Relaxed structures from a DFT study of interstitial Ti in GaN (P63mc)

They can include metastable forms, forms that only their symmetry keeps from distorting, and reference structures, such as a clean host or a free molecule. Many lattices were held, and may come from another functional. Learned potentials proposed many of the starting structures, and made any amorphous part.

A supercell with the defect (78 Ga, 78 N and 1 Ti atoms, charge +2, net moment 2 μB), relaxed in HSE06:
157
Lattice="11.1438 -2.7574 5.1846 -1.592 -8.2721 10.3692 6.3679 -5.5148 -10.3692" pbc="T T T"
N 7.968 -6.436 -8.422
Ga 6.376 -7.344 -7.785
N 9.554 -7.362 -5.816
N 12.736 -7.354 -5.817
N 6.364 -7.349 -5.831
N 4.762 -4.609 -5.841
Ga 6.364 -9.179 -5.189
Ga 4.773 -6.442 -5.19
Ga 7.963 -6.448 -5.188
Ga 11.142 -6.436 -5.18
N 6.368 -3.844 -3.293
N 6.34 -9.174 -3.238
N 9.551 -9.211 -3.229
N 12.739 -9.197 -3.23
N 15.941 -9.168 -3.244
N 4.754 -6.464 -3.239
N 7.966 -6.471 -3.234
N 11.141 -6.44 -3.228
N 3.19 -3.675 -3.234
Ga 4.763 -10.106 -2.588
Ga 7.923 -10.05 -2.589
Ga 11.147 -10.099 -2.582
Ga 14.362 -10.049 -2.594
Ga 6.354 -7.351 -2.589
Ga 9.561 -7.368 -2.591
Ga 12.736 -7.35 -2.594
Ga 15.921 -7.341 -2.609
Ga 4.736 -4.654 -2.592
Ga 7.998 -4.659 -2.591
N 6.366 -12.866 -0.643
N 4.774 -10.105 -0.636
N 7.957 -10.108 -0.642
N 11.143 -10.08 -0.634
N 14.321 -10.116 -0.647
N 3.182 -7.357 -0.633
N 6.367 -7.353 -0.635
N 9.55 -7.348 -0.639
N 12.74 -7.348 -0.642
N 4.776 -4.6 -0.645
N 7.962 -4.595 -0.643
N 11.15 -4.6 -0.643
N 3.157 -1.855 -0.638
Ga 4.773 -11.939 0.008
Ga 7.942 -11.936 0.003
Ga 14.34 -11.941 0.004
Ga 3.183 -9.191 0.012
Ga 6.359 -9.186 0.007
Ga 9.54 -9.174 0.006
Ga 12.747 -9.172 0.005
Ga 4.773 -6.443 0.008
Ga 7.957 -6.439 0.004
Ga 11.148 -6.436 -0.006
Ga 14.329 -6.435 -0.007
Ga 3.177 -3.698 0.001
Ga 6.367 -3.7 0.003
Ga 9.564 -3.696 -0.001
Ga 1.57 -0.919 -0.001
Ga 11.143 -11.842 0.082
N 14.311 -11.957 1.947
N 7.967 -11.947 1.946
N 11.152 -6.434 1.945
N 6.366 -3.672 1.944
N 9.555 -3.673 1.947
N 9.543 -14.708 1.983
N 4.787 -11.942 1.961
N 11.141 -11.94 1.986
N 3.186 -9.191 1.97
N 6.37 -9.188 1.965
N 9.55 -9.193 1.954
N 12.734 -9.193 1.955
N 1.592 -6.434 1.962
N 4.776 -6.437 1.967
N 7.961 -6.432 1.957
N 3.2 -3.676 1.952
Ga 6.379 -12.874 2.58
Ga 9.544 -12.863 2.611
Ga 12.735 -12.867 2.613
Ga 4.779 -10.107 2.596
Ga 7.961 -10.108 2.594
Ga 11.142 -10.089 2.615
Ga 14.313 -10.126 2.6
Ga 3.183 -7.354 2.595
Ga 6.372 -7.352 2.594
Ga 9.56 -7.353 2.575
Ga 12.735 -7.354 2.59
Ga 1.608 -4.588 2.577
Ga 4.781 -4.598 2.595
Ga 7.964 -4.586 2.576
Ga 11.142 -4.6 2.584
Ga 3.17 -1.851 2.612
Ga 6.359 -1.848 2.611
N 6.386 -12.885 4.528
N 9.573 -7.358 4.525
N 12.74 -7.361 4.54
N 1.588 -4.574 4.529
N 7.963 -4.574 4.525
N 11.138 -4.597 4.535
N 14.332 -15.618 4.554
N 9.552 -12.87 4.553
N 12.738 -12.866 4.555
N 1.595 -10.108 4.555
N 4.777 -10.125 4.573
N 7.959 -10.113 4.555
N 11.142 -10.11 4.56
N 3.175 -7.346 4.571
N 6.382 -7.347 4.571
N 4.78 -4.598 4.555
Ga 4.779 -12.006 5.113
Ga 1.549 -6.406 5.111
Ga 8.008 -6.405 5.108
Ga 12.734 -14.705 5.19
Ga 7.96 -11.955 5.184
Ga 11.145 -11.951 5.189
Ga 3.181 -9.194 5.171
Ga 6.375 -9.194 5.17
Ga 9.552 -9.187 5.179
Ga 12.738 -9.195 5.189
Ga 4.779 -6.43 5.171
Ga 11.156 -6.434 5.172
Ga 3.184 -3.68 5.185
Ga 6.37 -3.674 5.183
Ga 9.558 -3.669 5.177
N 12.733 -14.703 7.138
N 7.953 -11.951 7.14
N 11.143 -11.952 7.138
N 9.541 -9.185 7.134
N 1.45 -6.354 7.074
N 8.1 -6.353 7.071
N 11.175 -6.423 7.124
N 3.204 -9.179 7.169
N 6.345 -9.182 7.169
N 4.779 -6.463 7.17
Ga 4.774 -10.372 7.612
Ga 2.958 -7.223 7.611
Ga 6.594 -7.226 7.612
Ga 9.557 -12.873 7.774
Ga 12.735 -12.866 7.778
Ga 1.577 -10.118 7.782
Ga 7.971 -10.121 7.783
Ga 11.137 -10.118 7.758
Ga -0.07 -7.357 7.78
Ga 9.622 -7.353 7.772
Ti 4.774 -8.273 8.645
N 4.772 -10.109 9.717
N 7.979 -10.127 9.729
N 11.129 -10.117 9.71
N 3.187 -7.354 9.718
N 6.363 -7.358 9.717
N 9.549 -7.352 9.72
Ga 11.141 -11.949 10.362
Ga 3.089 -9.247 10.449
Ga 6.454 -9.249 10.449
Ga 9.56 -9.187 10.366
N 11.148 -11.941 12.32
N 9.517 -9.183 12.318
N 6.36 -9.197 12.354
Ga 7.957 -10.12 12.983
